Relaxed structures from a DFT study of these cases:
- TiBr4 adsorbed on a full inhibitor layer of (dimethylamino)trimethylsilane (bound by SiMe3(NMe2) + H* → SiC3H9* + C2H7N; 0.7 per nm²) on methylated amorphous SiO2 (a model of SiOCH), with 2.8 Si-CH3 and 1.4 OH per nm²
- the reaction O-H* + TiBr4 → O-TiBr3* + HBr at a full inhibitor layer of (dimethylamino)trimethylsilane (bound by SiMe3(NMe2) + H* → SiC3H9* + C2H7N; 0.7 per nm²) on methylated amorphous SiO2 (a model of SiOCH), with 2.8 Si-CH3 and 1.4 OH per nm²
- the reaction O-[C3H9Si]* + TiBr4 → O-TiBr3* + [C3H9Si]Br at a full inhibitor layer of (dimethylamino)trimethylsilane (bound by SiMe3(NMe2) + H* → SiC3H9* + C2H7N; 0.7 per nm²) on methylated amorphous SiO2 (a model of SiOCH), with 2.8 Si-CH3 and 1.4 OH per nm²

They can include metastable forms and reference structures, such as a clean host or a free molecule. Learned potentials proposed many of the starting structures, and made any amorphous part.

A slab (Br4C7H28O56Si30Ti), relaxed in r2SCAN+rVV10 with the first 34 atoms held:
126
Lattice="12.0481 0 0 -0.1842 12.0409 0 0 0 27.5" pbc="T T F"
H 6.495 8.504 6
H 1.397 2.37 6.221
H 5.891 4.253 6.189
H 11.44 11.547 6.235
O 0.269 11.591 6.618
O 0.771 2.226 6.933
O 8.161 3.645 7.092
H 10.633 4.226 7.212
Si 6.606 3.958 7.436
Si 6.571 8.685 7.449
Si 0.771 0.764 7.654
O 7.192 10.182 7.743
H 2.94 4.14 7.884
Si 9.444 3.98 8.027
O 5.941 2.668 8.148
O 7.549 7.546 8.092
O 5.076 8.57 8.086
O 2.237 0.405 8.21
O 6.488 5.182 8.481
O 9.145 0.083 8.704
O 11.695 0.874 8.784
O 9.067 5.368 8.81
O 3.884 10.753 8.875
O 9.703 2.679 8.951
Si 7.654 6.183 8.968
Si 7.948 10.878 9
Si 3.326 0.06 9.347
Si 10.2 1.178 9.301
Si 4.285 9.267 9.312
O 8.806 9.659 9.647
O 2.968 8.441 9.835
O 6.863 11.426 10.101
O 5.329 9.28 10.562
O 2.308 11.819 10.685
Si 3.018 4.299 9.331
O 3.017 5.893 9.47
O 4.473 1.164 9.663
Si 5.369 2.514 9.671
O 4.386 3.745 9.991
O 1.805 3.602 10.154
O 7.3 6.465 10.514
Si 2.851 7.024 10.581
O 6.534 2.626 10.817
O 10.327 1.087 10.902
Si 9.203 9.477 11.211
O 1.41 6.792 11.291
O 11.726 3.264 11.537
O 10.686 10.014 11.466
O 4.132 7.036 11.588
Si 1.297 3.317 11.668
O 9.016 7.964 11.719
Si 7.096 11.466 11.715
Si 10.469 2.332 11.925
O 9.042 3.156 11.872
Si 7.668 7.093 11.949
Si 4.966 8.405 11.92
Si 7.583 2.407 12.04
Si 2.004 0.296 12.131
O 7.944 0.844 12.053
O 8.179 10.348 12.097
O 1.965 1.93 12.216
O 0.315 11.829 12.321
O 6.406 7.97 12.518
O 1.681 4.573 12.65
Si 1.156 6.121 12.753
Si 11.444 10.593 12.768
O 5.871 11.276 12.753
O 3.977 9.256 12.871
O 7.988 5.962 13.032
O 11.691 6.14 13.345
O 0.295 9.347 13.265
O 2.732 11.623 13.264
O 10.77 1.81 13.408
O 7.09 2.737 13.55
H 9.202 3.899 13.731
O 1.932 7.163 13.748
O 10.412 11.216 13.868
Si 3.352 10.287 13.958
Si 1.138 8.476 14.341
Si 5.966 11.245 14.419
Si 10.351 0.679 14.485
O 9.166 4.287 14.616
Si 8.491 5.776 14.571
H 7.061 9.104 14.654
O 8.796 0.959 14.819
H 8.27 10.375 14.772
Si 7.417 1.838 14.914
Si 11.286 6.493 14.922
O 9.696 6.82 14.946
O 2.261 9.502 14.883
O 6.244 0.72 14.959
O 4.524 10.725 14.954
C 7.256 10.101 15.051
H 6.215 5.482 15.417
O 0.049 7.865 15.371
C 7.091 6.054 15.728
H 6.82 7.112 15.721
O 11.272 0.866 15.775
H 11.354 4.187 15.781
Br 3.606 3.479 15.946
H 0.856 5.02 15.962
C 11.82 5.136 16.04
H 7.183 10.056 16.141
C 7.36 2.751 16.502
H 6.553 3.479 16.524
H 8.298 3.256 16.719
H 7.343 5.783 16.754
H 11.002 9.941 16.768
H 1.613 11.53 16.82
H 11.59 5.375 17.081
Br 3.191 7.014 17.239
Si 11.561 0.298 17.305
H 1.816 1.184 17.314
H 7.159 2.019 17.288
H 9.508 10.72 17.293
C 1.357 0.212 17.51
C 10.585 10.663 17.474
Ti 3.473 4.797 17.857
H 11.147 2.531 18.27
H 9.706 1.519 18.391
C 10.794 1.519 18.484
H 10.727 10.26 18.481
H 1.446 11.953 18.525
Br 5.42 4.603 19.109
Br 1.701 4.074 19.176
H 11.042 1.29 19.523

A slab (Br4C7H28O56Si30Ti), relaxed in r2SCAN+rVV10 with the first 34 atoms held:
126
Lattice="12.0481 0 0 -0.1842 12.0409 0 0 0 27.5" pbc="T T F"
H 6.495 8.504 6
H 1.397 2.37 6.221
H 5.891 4.253 6.189
H 11.44 11.547 6.235
O 0.269 11.591 6.618
O 0.771 2.226 6.933
O 8.161 3.645 7.092
H 10.633 4.226 7.212
Si 6.606 3.958 7.436
Si 6.571 8.685 7.449
Si 0.771 0.764 7.654
O 7.192 10.182 7.743
H 2.94 4.14 7.884
Si 9.444 3.98 8.027
O 5.941 2.668 8.148
O 7.549 7.546 8.092
O 5.076 8.57 8.086
O 2.237 0.405 8.21
O 6.488 5.182 8.481
O 9.145 0.083 8.704
O 11.695 0.874 8.784
O 9.067 5.368 8.81
O 3.884 10.753 8.875
O 9.703 2.679 8.951
Si 7.654 6.183 8.968
Si 7.948 10.878 9
Si 3.326 0.06 9.347
Si 10.2 1.178 9.301
Si 4.285 9.267 9.312
O 8.806 9.659 9.647
O 2.968 8.441 9.835
O 6.863 11.426 10.101
O 5.329 9.28 10.562
O 2.308 11.819 10.685
Si 3.016 4.297 9.331
O 3.011 5.892 9.466
O 4.473 1.164 9.663
Si 5.368 2.514 9.67
O 4.385 3.745 9.991
O 1.805 3.599 10.157
O 7.306 6.463 10.515
Si 2.849 7.022 10.578
O 6.539 2.627 10.809
O 10.326 1.088 10.905
Si 9.2 9.485 11.214
O 1.408 6.788 11.29
O 10.674 10.038 11.487
O 11.73 3.255 11.551
O 4.135 7.029 11.579
Si 1.301 3.313 11.672
O 9.021 7.97 11.719
Si 7.089 11.47 11.713
Si 10.471 2.326 11.939
O 9.044 3.151 11.885
Si 7.678 7.091 11.949
Si 4.97 8.396 11.914
Si 7.579 2.41 12.039
Si 2.009 0.293 12.133
O 7.937 0.846 12.058
O 8.166 10.348 12.096
O 1.974 1.928 12.22
O 0.319 11.835 12.344
O 6.409 7.96 12.514
O 1.686 4.572 12.652
O 5.854 11.283 12.739
Si 1.158 6.12 12.754
Si 11.432 10.61 12.792
O 3.981 9.242 12.868
O 8.006 5.962 13.03
O 0.274 9.356 13.287
O 2.744 11.612 13.258
O 10.771 1.81 13.427
O 11.697 6.13 13.358
O 7.061 2.75 13.539
H 9.206 3.888 13.745
O 1.931 7.171 13.741
O 10.409 11.241 13.898
Si 3.36 10.274 13.955
Si 1.135 8.478 14.344
Si 5.965 11.245 14.404
Si 10.319 0.7 14.519
O 9.169 4.284 14.627
Si 8.501 5.776 14.573
H 7.085 9.117 14.569
H 8.283 10.398 14.697
O 8.764 1.004 14.819
O 6.222 0.718 14.949
Si 7.373 1.859 14.911
Si 11.298 6.49 14.935
O 2.266 9.498 14.879
O 9.707 6.814 14.956
C 7.278 10.105 14.99
O 4.533 10.708 14.951
H 2.303 0.928 15.403
H 6.23 5.468 15.434
O 0.061 7.859 15.383
H 1.561 2.527 15.501
C 7.095 6.067 15.718
H 6.808 7.12 15.663
H 11.391 4.186 15.778
O 11.148 0.871 15.864
C 1.835 1.643 16.084
H 0.867 5.055 16.06
C 11.826 5.141 16.068
H 7.239 10.026 16.077
C 7.235 2.781 16.489
H 6.313 3.362 16.531
H 8.082 3.435 16.676
H 0.758 10.567 16.711
H 2.596 1.947 16.807
H 7.35 5.848 16.756
Si 0.349 0.92 16.942
H 11.523 5.368 17.093
H 7.188 2.034 17.285
C 0.482 11.228 17.534
H 11.648 3.016 18.03
H 11.642 10.812 18.016
Br 4.738 0.25 18.327
H 1.3 11.202 18.259
C 11.85 1.995 18.359
Br 5.699 8.698 18.352
Br 8.251 11.521 18.468
H 10.939 1.603 18.817
H 0.572 2.04 19.133
Ti 6.141 10.827 19.164
Br 6.059 10.805 21.483

A slab (C7H28O56Si30), relaxed in r2SCAN+rVV10 with the first 34 atoms held:
121
Lattice="12.0481 0 0 -0.1842 12.0409 0 0 0 27.5" pbc="T T F"
H 6.495 8.504 6
H 1.397 2.37 6.221
H 5.891 4.253 6.189
H 11.44 11.547 6.235
O 0.269 11.591 6.618
O 0.771 2.226 6.933
O 8.161 3.645 7.092
H 10.633 4.226 7.212
Si 6.606 3.958 7.436
Si 6.571 8.685 7.449
Si 0.771 0.764 7.654
O 7.192 10.182 7.743
H 2.94 4.14 7.884
Si 9.444 3.98 8.027
O 5.941 2.668 8.148
O 7.549 7.546 8.092
O 5.076 8.57 8.086
O 2.237 0.405 8.21
O 6.488 5.182 8.481
O 9.145 0.083 8.704
O 11.695 0.874 8.784
O 9.067 5.368 8.81
O 3.884 10.753 8.875
O 9.703 2.679 8.951
Si 7.654 6.183 8.968
Si 7.948 10.878 9
Si 3.326 0.06 9.347
Si 10.2 1.178 9.301
Si 4.285 9.267 9.312
O 8.806 9.659 9.647
O 2.968 8.441 9.835
O 6.863 11.426 10.101
O 5.329 9.28 10.562
O 2.308 11.819 10.685
Si 3.018 4.298 9.33
O 3.014 5.893 9.468
O 4.473 1.164 9.662
Si 5.367 2.513 9.67
O 4.386 3.746 9.99
O 1.805 3.599 10.15
O 7.306 6.461 10.517
Si 2.848 7.024 10.58
O 6.534 2.621 10.814
O 10.326 1.09 10.903
Si 9.203 9.48 11.212
O 1.406 6.793 11.288
O 11.726 3.269 11.534
O 10.682 10.025 11.475
O 4.132 7.033 11.585
Si 1.297 3.317 11.664
O 9.02 7.966 11.718
Si 7.095 11.467 11.715
Si 10.466 2.341 11.921
O 9.037 3.159 11.863
Si 4.968 8.401 11.918
Si 7.581 2.409 12.038
Si 7.675 7.091 11.952
Si 2.004 0.295 12.132
O 7.94 0.844 12.064
O 8.174 10.347 12.096
O 1.961 1.929 12.212
O 0.317 11.827 12.336
O 6.408 7.963 12.516
O 1.687 4.575 12.643
O 5.865 11.27 12.744
Si 1.158 6.122 12.752
Si 11.428 10.605 12.784
O 3.978 9.251 12.868
O 8.006 5.968 13.04
O 0.257 9.352 13.302
O 2.738 11.621 13.26
O 10.76 1.829 13.409
O 11.701 6.125 13.362
O 7.083 2.751 13.543
O 1.932 7.175 13.736
H 9.207 3.889 13.759
O 10.388 11.244 13.869
Si 3.355 10.284 13.955
Si 1.134 8.477 14.348
Si 5.966 11.244 14.41
Si 10.339 0.707 14.494
O 9.16 4.283 14.64
Si 8.503 5.78 14.582
H 7.094 9.116 14.634
H 8.279 10.406 14.772
O 6.241 0.72 14.94
O 8.793 1.013 14.855
Si 7.391 1.86 14.915
Si 11.307 6.474 14.943
O 2.261 9.504 14.878
O 4.53 10.717 14.95
O 9.718 6.809 14.966
C 7.268 10.113 15.041
H 6.224 5.506 15.433
O 0.072 7.845 15.394
C 7.104 6.076 15.734
H 6.841 7.136 15.712
O 11.275 0.882 15.775
H 11.42 4.157 15.76
H 0.879 5.044 16.066
C 11.837 5.116 16.066
H 7.189 10.058 16.13
C 7.238 2.776 16.497
H 6.352 3.41 16.507
H 8.112 3.381 16.72
H 10.967 9.933 16.685
H 1.621 11.451 16.71
H 7.354 5.818 16.764
H 11.521 5.323 17.091
H 1.877 1.096 17.23
Si 11.603 0.264 17.277
H 7.114 2.029 17.285
H 9.513 10.727 17.291
C 1.401 0.132 17.424
C 10.594 10.642 17.428
H 9.824 1.56 18.4
H 11.343 2.458 18.385
H 10.767 10.205 18.415
H 1.513 11.849 18.424
C 10.906 1.466 18.518
H 11.104 1.146 19.544

A slab (Br4C7H28O56Si30Ti), relaxed in r2SCAN+rVV10 with the first 34 atoms held:
126
Lattice="12.0481 0 0 -0.1842 12.0409 0 0 0 27.5" pbc="T T F"
H 6.495 8.504 6
H 1.397 2.37 6.221
H 5.891 4.253 6.189
H 11.44 11.547 6.235
O 0.269 11.591 6.618
O 0.771 2.226 6.933
O 8.161 3.645 7.092
H 10.633 4.226 7.212
Si 6.606 3.958 7.436
Si 6.571 8.685 7.449
Si 0.771 0.764 7.654
O 7.192 10.182 7.743
H 2.94 4.14 7.884
Si 9.444 3.98 8.027
O 5.941 2.668 8.148
O 7.549 7.546 8.092
O 5.076 8.57 8.086
O 2.237 0.405 8.21
O 6.488 5.182 8.481
O 9.145 0.083 8.704
O 11.695 0.874 8.784
O 9.067 5.368 8.81
O 3.884 10.753 8.875
O 9.703 2.679 8.951
Si 7.654 6.183 8.968
Si 7.948 10.878 9
Si 3.326 0.06 9.347
Si 10.2 1.178 9.301
Si 4.285 9.267 9.312
O 8.806 9.659 9.647
O 2.968 8.441 9.835
O 6.863 11.426 10.101
O 5.329 9.28 10.562
O 2.308 11.819 10.685
Si 3.023 4.283 9.322
O 3.031 5.879 9.451
O 4.473 1.162 9.662
Si 5.363 2.514 9.658
O 4.389 3.745 9.993
O 1.818 3.534 10.107
O 7.33 6.359 10.557
Si 2.86 7.015 10.553
O 6.553 2.647 10.758
O 10.35 1.095 10.903
O 1.398 6.77 11.218
Si 9.175 9.477 11.215
O 11.758 3.27 11.524
Si 1.327 3.278 11.631
O 4.129 7.042 11.572
O 9.002 7.942 11.634
O 10.651 9.99 11.552
O 9.07 3.198 11.729
Si 7.084 11.503 11.725
Si 10.473 2.374 11.901
Si 7.632 2.467 11.946
Si 4.981 8.393 11.925
O 7.939 0.889 12.025
Si 7.691 7.05 11.971
Si 1.964 0.255 12.123
O 8.141 10.35 12.099
O 1.947 1.886 12.216
O 0.276 11.791 12.325
O 6.424 7.941 12.497
O 1.782 4.547 12.559
Si 1.201 6.07 12.667
O 5.872 11.357 12.793
O 4.051 9.24 12.935
Si 11.388 10.6 12.851
O 8.098 6.103 13.23
O 2.654 11.52 13.233
O 11.752 5.972 13.288
O 10.728 1.879 13.408
O 7.121 2.899 13.428
O 0.176 9.346 13.453
O 1.931 7.152 13.653
H 5.743 4.265 13.847
H 10.15 8.373 13.914
O 10.371 11.302 13.916
H 8.541 9.068 14.014
Si 3.318 10.242 13.982
Br 4.689 5.064 14.406
Si 1.103 8.375 14.375
Si 10.251 0.771 14.488
C 9.239 8.405 14.509
Si 5.839 11.472 14.459
O 8.673 1.036 14.715
Si 8.675 6.675 14.662
Si 7.361 2.005 14.808
O 6.089 0.998 14.871
Si 11.563 6.051 14.936
O 2.256 9.397 14.893
O 4.409 10.888 14.958
O 9.972 5.841 15.192
H 8.102 10.691 15.18
H 1.931 0.551 15.281
H 6.857 9.427 15.262
O 0.095 7.557 15.371
C 7.061 10.489 15.396
H 0.042 3.748 15.529
H 9.493 8.819 15.486
H 1.501 4.754 15.588
C 0.432 4.728 15.815
O 7.515 6.497 15.822
O 11.023 1.006 15.863
H 8.347 3.758 16.19
H 11.653 10.19 16.151
C 1.788 0.911 16.301
H 1.932 1.994 16.288
C 7.472 3.106 16.253
H 6.585 3.733 16.333
H 6.873 10.719 16.449
H 2.585 0.475 16.908
H 0.316 4.84 16.896
Br 4.678 8.005 16.95
Si 0.106 0.466 16.953
C 11.755 10.665 17.128
H 7.556 2.516 17.168
Ti 6.751 7 17.337
H 0.556 10.201 17.635
H 10.853 10.426 17.697
H 11.891 2.421 18.439
Br 8.207 8.525 18.354
C 11.805 1.338 18.555
H 10.798 1.117 18.914
Br 6.45 5.252 18.857
H 0.462 1.03 19.331

A slab (Br3C7H27O56Si30Ti), relaxed in r2SCAN+rVV10 with the first 34 atoms held:
124
Lattice="12.0481 0 0 -0.1842 12.0409 0 0 0 27.5" pbc="T T F"
H 6.495 8.504 6
H 1.397 2.37 6.221
H 5.891 4.253 6.189
H 11.44 11.547 6.235
O 0.269 11.591 6.618
O 0.771 2.226 6.933
O 8.161 3.645 7.092
H 10.633 4.226 7.212
Si 6.606 3.958 7.436
Si 6.571 8.685 7.449
Si 0.771 0.764 7.654
O 7.192 10.182 7.743
H 2.94 4.14 7.884
Si 9.444 3.98 8.027
O 5.941 2.668 8.148
O 7.549 7.546 8.092
O 5.076 8.57 8.086
O 2.237 0.405 8.21
O 6.488 5.182 8.481
O 9.145 0.083 8.704
O 11.695 0.874 8.784
O 9.067 5.368 8.81
O 3.884 10.753 8.875
O 9.703 2.679 8.951
Si 7.654 6.183 8.968
Si 7.948 10.878 9
Si 3.326 0.06 9.347
Si 10.2 1.178 9.301
Si 4.285 9.267 9.312
O 8.806 9.659 9.647
O 2.968 8.441 9.835
O 6.863 11.426 10.101
O 5.329 9.28 10.562
O 2.308 11.819 10.685
Si 3.031 4.286 9.321
O 3.054 5.883 9.447
O 4.473 1.16 9.662
Si 5.367 2.51 9.659
O 4.391 3.74 9.995
O 1.82 3.556 10.115
O 7.329 6.366 10.556
Si 2.864 7.013 10.551
O 6.56 2.636 10.75
O 10.36 1.102 10.903
O 1.4 6.756 11.208
Si 9.172 9.483 11.216
O 11.767 3.28 11.539
Si 1.335 3.287 11.638
O 4.123 7.042 11.585
O 9.001 7.948 11.64
O 10.646 10.003 11.554
O 9.072 3.206 11.711
Si 7.087 11.511 11.724
Si 10.473 2.386 11.896
Si 7.635 2.472 11.946
Si 4.979 8.396 11.925
O 7.953 0.891 12.025
Si 7.691 7.053 11.971
Si 1.964 0.261 12.122
O 8.133 10.349 12.102
O 1.957 1.893 12.215
O 0.274 11.804 12.332
O 6.418 7.934 12.503
O 1.802 4.551 12.576
Si 1.205 6.072 12.664
O 5.866 11.367 12.784
O 4.049 9.246 12.933
Si 11.377 10.619 12.854
O 8.104 6.107 13.228
O 2.65 11.529 13.237
O 11.757 5.968 13.286
O 10.708 1.896 13.408
O 7.133 2.906 13.418
O 0.16 9.362 13.463
O 1.926 7.17 13.636
H 10.149 8.377 13.934
O 10.352 11.319 13.913
H 8.538 9.065 14.027
Si 3.316 10.249 13.979
Si 1.097 8.386 14.369
Si 5.833 11.484 14.449
Si 10.236 0.79 14.489
C 9.234 8.404 14.524
Si 8.679 6.669 14.659
O 8.666 1.063 14.752
Si 7.341 2.029 14.794
O 6.078 1.007 14.863
Si 11.567 6.052 14.933
O 2.252 9.404 14.889
O 4.408 10.89 14.956
O 9.977 5.838 15.192
H 6.853 9.436 15.237
H 8.096 10.703 15.172
H 1.987 0.416 15.444
O 0.096 7.559 15.367
C 7.054 10.497 15.382
H 0.08 3.751 15.51
H 9.483 8.815 15.503
H 1.511 4.792 15.634
O 11.041 1.019 15.848
C 0.437 4.736 15.823
O 7.515 6.473 15.817
C 7.393 3.138 16.24
H 8.264 3.794 16.209
H 11.699 10.166 16.191
H 1.928 1.93 16.341
H 6.498 3.76 16.27
C 1.777 0.851 16.423
H 6.862 10.719 16.435
Br 4.627 7.844 16.817
H 0.279 4.829 16.899
Si 0.052 0.455 16.989
H 2.525 0.46 17.116
H 7.435 2.559 17.164
C 11.655 10.661 17.164
Ti 6.742 6.99 17.32
H 10.676 10.441 17.596
H 0.366 10.202 17.802
Br 8.112 8.599 18.328
H 11.792 2.424 18.449
C 11.692 1.343 18.571
H 10.666 1.136 18.884
Br 6.504 5.268 18.881
H 0.31 1.036 19.38

A slab (C7H28O56Si30), relaxed in r2SCAN+rVV10 with the first 34 atoms held:
121
Lattice="12.0481 0 0 -0.1842 12.0409 0 0 0 27.5" pbc="T T F"
H 6.495 8.504 6
H 1.397 2.37 6.221
H 5.891 4.253 6.189
H 11.44 11.547 6.235
O 0.269 11.591 6.618
O 0.771 2.226 6.933
O 8.161 3.645 7.092
H 10.633 4.226 7.212
Si 6.606 3.958 7.436
Si 6.571 8.685 7.449
Si 0.771 0.764 7.654
O 7.192 10.182 7.743
H 2.94 4.14 7.884
Si 9.444 3.98 8.027
O 5.941 2.668 8.148
O 7.549 7.546 8.092
O 5.076 8.57 8.086
O 2.237 0.405 8.21
O 6.488 5.182 8.481
O 9.145 0.083 8.704
O 11.695 0.874 8.784
O 9.067 5.368 8.81
O 3.884 10.753 8.875
O 9.703 2.679 8.951
Si 7.654 6.183 8.968
Si 7.948 10.878 9
Si 3.326 0.06 9.347
Si 10.2 1.178 9.301
Si 4.285 9.267 9.312
O 8.806 9.659 9.647
O 2.968 8.441 9.835
O 6.863 11.426 10.101
O 5.329 9.28 10.562
O 2.308 11.819 10.685
Si 3.014 4.297 9.33
O 3.008 5.892 9.465
O 4.472 1.164 9.663
Si 5.366 2.516 9.669
O 4.383 3.746 9.99
O 1.802 3.596 10.151
O 7.307 6.464 10.516
Si 2.85 7.022 10.578
O 6.538 2.632 10.805
O 10.323 1.086 10.904
Si 9.201 9.486 11.215
O 1.408 6.79 11.288
O 11.728 3.256 11.542
O 10.675 10.039 11.494
O 4.138 7.027 11.577
Si 1.299 3.312 11.667
O 9.021 7.971 11.719
Si 7.088 11.469 11.715
Si 10.467 2.33 11.931
O 9.041 3.155 11.872
Si 4.972 8.395 11.915
Si 7.576 2.415 12.035
Si 7.679 7.091 11.951
Si 2.006 0.293 12.133
O 7.928 0.85 12.058
O 8.171 10.353 12.099
O 1.971 1.928 12.217
O 0.316 11.835 12.342
O 6.412 7.962 12.516
O 1.685 4.573 12.644
O 5.859 11.268 12.744
Si 1.157 6.12 12.75
Si 11.43 10.614 12.8
O 3.981 9.236 12.871
O 8.01 5.962 13.031
O 0.268 9.358 13.299
O 2.74 11.604 13.251
O 10.761 1.818 13.42
O 11.696 6.127 13.354
O 7.063 2.765 13.533
H 9.215 3.883 13.742
O 1.931 7.168 13.738
O 10.414 11.25 13.909
Si 3.356 10.271 13.953
Si 1.134 8.473 14.347
Si 5.956 11.254 14.411
Si 10.315 0.713 14.518
O 9.17 4.274 14.625
Si 8.502 5.767 14.573
H 7.057 9.125 14.701
H 8.27 10.396 14.73
O 8.755 1.007 14.812
O 6.205 0.737 14.927
Si 7.366 1.867 14.901
Si 11.302 6.475 14.935
O 2.265 9.494 14.88
O 4.524 10.714 14.95
O 9.711 6.801 14.962
C 7.265 10.137 15.051
H 6.232 5.447 15.426
O 0.064 7.844 15.386
H 2.341 0.564 15.562
H 1.761 2.229 15.632
H 11.421 4.157 15.749
C 7.094 6.047 15.718
H 6.801 7.098 15.673
O 11.149 0.922 15.854
H 0.882 5.047 16.05
C 11.839 5.116 16.054
H 7.229 10.136 16.143
C 1.908 1.319 16.222
C 7.228 2.769 16.492
H 6.295 3.329 16.554
H 0.267 10.357 16.62
H 8.063 3.437 16.68
H 7.347 5.818 16.753
Si 0.302 0.757 16.976
H 2.648 1.54 16.996
H 11.528 5.323 17.08
H 7.206 2.009 17.277
C 0.184 11.012 17.489
H 11.333 10.721 18.036
H 11.94 2.903 18.137
H 1.048 10.815 18.129
C 11.893 1.847 18.413
H 10.881 1.635 18.766
H 0.531 1.693 19.25

A slab (Br4C7H28O56Si30Ti), relaxed in r2SCAN+rVV10 with the first 34 atoms held:
126
Lattice="12.0481 0 0 -0.1842 12.0409 0 0 0 27.5" pbc="T T F"
H 6.495 8.504 6
H 1.397 2.37 6.221
H 5.891 4.253 6.189
H 11.44 11.547 6.235
O 0.269 11.591 6.618
O 0.771 2.226 6.933
O 8.161 3.645 7.092
H 10.633 4.226 7.212
Si 6.606 3.958 7.436
Si 6.571 8.685 7.449
Si 0.771 0.764 7.654
O 7.192 10.182 7.743
H 2.94 4.14 7.884
Si 9.444 3.98 8.027
O 5.941 2.668 8.148
O 7.549 7.546 8.092
O 5.076 8.57 8.086
O 2.237 0.405 8.21
O 6.488 5.182 8.481
O 9.145 0.083 8.704
O 11.695 0.874 8.784
O 9.067 5.368 8.81
O 3.884 10.753 8.875
O 9.703 2.679 8.951
Si 7.654 6.183 8.968
Si 7.948 10.878 9
Si 3.326 0.06 9.347
Si 10.2 1.178 9.301
Si 4.285 9.267 9.312
O 8.806 9.659 9.647
O 2.968 8.441 9.835
O 6.863 11.426 10.101
O 5.329 9.28 10.562
O 2.308 11.819 10.685
Si 3.018 4.298 9.335
O 3.016 5.892 9.481
O 4.476 1.163 9.665
Si 5.373 2.513 9.675
O 4.387 3.742 9.993
O 1.804 3.602 10.159
O 7.29 6.467 10.51
Si 2.846 7.027 10.588
O 6.541 2.628 10.824
O 10.332 1.081 10.903
Si 9.196 9.467 11.21
O 1.408 6.799 11.303
O 10.689 9.987 11.444
O 11.731 3.252 11.563
O 4.125 7.045 11.599
Si 1.302 3.319 11.675
O 9.005 7.956 11.722
Si 7.097 11.466 11.715
Si 10.486 2.307 11.948
O 9.062 3.139 11.903
Si 7.654 7.089 11.948
Si 4.961 8.413 11.923
O 7.958 0.84 12.045
Si 7.592 2.401 12.046
Si 1.995 0.299 12.124
O 8.178 10.347 12.097
O 1.968 1.931 12.219
O 0.302 11.833 12.288
O 6.4 7.974 12.517
O 1.68 4.577 12.654
Si 11.47 10.566 12.727
Si 1.15 6.125 12.763
O 5.866 11.306 12.75
O 3.985 9.276 12.876
O 7.951 5.947 13.023
O 0.362 9.344 13.197
O 11.683 6.148 13.344
O 2.706 11.628 13.267
O 10.805 1.76 13.429
O 7.104 2.72 13.563
H 9.24 3.933 13.682
O 1.933 7.149 13.77
O 10.435 11.159 13.843
Si 3.339 10.298 13.962
Si 1.145 8.483 14.33
Si 5.951 11.252 14.419
Si 10.349 0.604 14.463
O 9.214 4.309 14.573
Si 8.49 5.776 14.554
H 6.958 9.074 14.592
O 8.807 0.905 14.791
H 8.22 10.288 14.763
Si 7.451 1.817 14.918
H 3.116 2.093 14.896
Si 11.257 6.539 14.911
O 9.664 6.862 14.899
O 2.268 9.496 14.884
O 6.266 0.716 14.989
H 4.577 3.07 14.989
C 7.191 10.05 15.021
O 4.497 10.774 14.954
H 2.992 3.849 15.059
O 0.011 7.922 15.332
C 3.558 2.97 15.374
H 6.25 5.384 15.472
C 7.108 6.001 15.742
H 6.789 7.046 15.723
O 11.225 0.697 15.836
H 11.463 4.237 15.759
C 11.778 5.228 16.08
H 7.106 9.979 16.107
H 0.818 5.23 16.174
C 7.492 2.729 16.505
H 8.398 3.32 16.606
H 6.629 3.379 16.635
H 7.406 5.767 16.765
H 11.375 5.41 17.079
H 3.943 0.354 17.244
Si 3.552 2.783 17.223
H 7.48 1.985 17.305
Br 9.793 10.136 17.383
Ti 11.191 12.001 17.457
H 5.42 1.232 17.615
C 4.345 1.206 17.794
H 3.692 5.193 17.757
Br 1.379 2.687 17.869
H 5.275 4.427 17.929
Br 1.216 11.006 17.888
C 4.205 4.291 18.1
H 4.172 1.042 18.859
Br 10.399 1.303 19.12
H 4.048 4.205 19.177
